Cubic Rb2AlBO4 from first principles

The formula and the starting structure were drawn at random, so another structure may well be more stable.

Method
r2SCAN: meta-GGA DFT (our DFT code), gave the structure
G0W0@PBE: many-body GW (VASP), at the r2SCAN geometry
PBEsol: plane-wave DFT (our DFT code), relaxed for itself

Computing times, on virtual CPUs of a shared Intel Xeon (Granite Rapids) server
Method | k-points | One run
r2SCAN (our DFT code) | 6×6×6 | 21 s on 1 CPU
PBEsol (our DFT code) | 6×6×6 | 13 s on 1 CPU
r2SCAN+D3(BJ) (our DFT code) | 6×6×6 | 17 s on 1 CPU
HSE06@PBE (GPAW) | 3×3×3 | not given
G0W0@PBE (VASP) | 3×3×3 | not given
One run is the wall time to compute the 8-atom cell from scratch, at fixed geometry with those k-points, plus any analysis of its bands, orbitals and charges, which differs between methods.

The G0W0@PBE gap is rough, as its k-mesh is coarse.

Structure
The crystal is cubic (F-43m). Its primitive cell in JSON:
{"lattice_angstrom": [[0.0, 3.7336, 3.7336], [3.7336, 0.0, 3.7336], [3.7336, 3.7336, 0.0]], "species": ["B", "O", "O", "O", "O", "Al", "Rb", "Rb"], "fractional": [[0.0, 0.0, 0.0], [0.1151, 0.1151, 0.1151], [0.1151, 0.1151, 0.6546], [0.6546, 0.1151, 0.1151], [0.1151, 0.6546, 0.1151], [0.25, 0.25, 0.25], [0.5, 0.5, 0.5], [0.75, 0.75, 0.75]]}

Stability
At 0 K, r2SCAN finds no imaginary vibration at the zone centre, though PBEsol finds it unstable, with imaginary vibration at the zone centre (down to 40i cm⁻¹).

Properties
Property | r2SCAN | G0W0@PBE | PBEsol
Band gap (eV) | 5.58 | 7.02 | 4.58
Formation energy (eV/atom) | −2.521 | n/a | −2.363
Volume per atom (Å³) | 13.01 | n/a | 12.99
Mean static permittivity | 8.8 | n/a | 10.2
Bulk modulus (GPa) | n/a | n/a | 125
Harmonic-mean electron mass (m_e) | 0.396 | n/a | 0.384

In r2SCAN the gap is nearly direct; the valence edge is mainly O p; the conduction edge is mainly Rb s and O s.